Relaxed point defects in Ba3ZnAu3 (Imm2)

Each is one defect in a periodic cell, named by the atoms that it adds and removes. Nearby atoms may have rearranged, and its site needn't be the most stable one. Unless it was free, the lattice is the bulk crystal's, which may come from another functional.

One Zn vacancy (Au24Ba24Zn7), relaxed in r2SCAN:
55
Lattice="0 9.2969 0 -9.1001 -13.9453 0 -18.2001 -27.8906 20.9832" pbc="T T T"
Zn -6.826 -6.969 1.365
Zn -6.826 -2.328 1.365
Zn -2.274 -2.32 1.365
Zn -2.274 2.32 1.365
Au -11.375 -13.945 2.72
Au -11.374 -9.297 2.722
Au -6.826 -9.297 2.722
Au -6.825 -4.648 2.72
Ba -9.1 -11.624 3.839
Ba -9.1 -6.97 3.839
Ba -4.55 -6.973 3.843
Ba -4.55 -2.324 3.843
Ba -11.387 -9.297 6.741
Ba -6.813 -9.297 6.741
Ba -11.381 -13.945 6.753
Ba -6.819 -4.648 6.753
Au -13.65 -20.918 7.434
Au -13.65 -16.269 7.434
Au -9.1 -11.603 7.443
Au -9.1 -6.991 7.443
Au -9.1 -13.945 9.22
Au -13.655 -18.594 9.275
Au -13.646 -13.945 9.275
Au -9.1 -9.297 9.268
Ba -15.946 -20.896 10.443
Ba -15.946 -16.291 10.443
Ba -11.354 -16.248 10.443
Ba -11.354 -11.643 10.443
Zn -18.2 -23.242 11.848
Zn -13.642 -18.594 11.875
Zn -13.658 -13.945 11.875
Au -13.65 -20.918 13.22
Au -13.65 -16.269 13.22
Au -18.2 -25.405 13.415
Au -18.2 -21.08 13.415
Ba -20.382 -27.891 14.257
Ba -16.019 -18.594 14.257
Ba -20.537 -23.242 14.364
Ba -15.864 -23.242 14.364
Ba -22.75 -34.863 17.193
Ba -22.75 -30.215 17.193
Ba -18.2 -25.566 17.198
Ba -18.2 -20.918 17.198
Au -20.473 -27.891 17.816
Au -15.927 -18.594 17.816
Au -20.478 -23.242 17.912
Au -15.922 -23.242 17.912
Au -25.018 -34.844 19.732
Au -25.018 -30.234 19.732
Au -20.482 -30.196 19.732
Au -20.482 -25.585 19.732
Ba -22.744 -32.539 20.896
Ba -22.756 -27.891 20.896
Ba -18.2 -27.891 20.892
Ba -18.2 -23.242 20.888
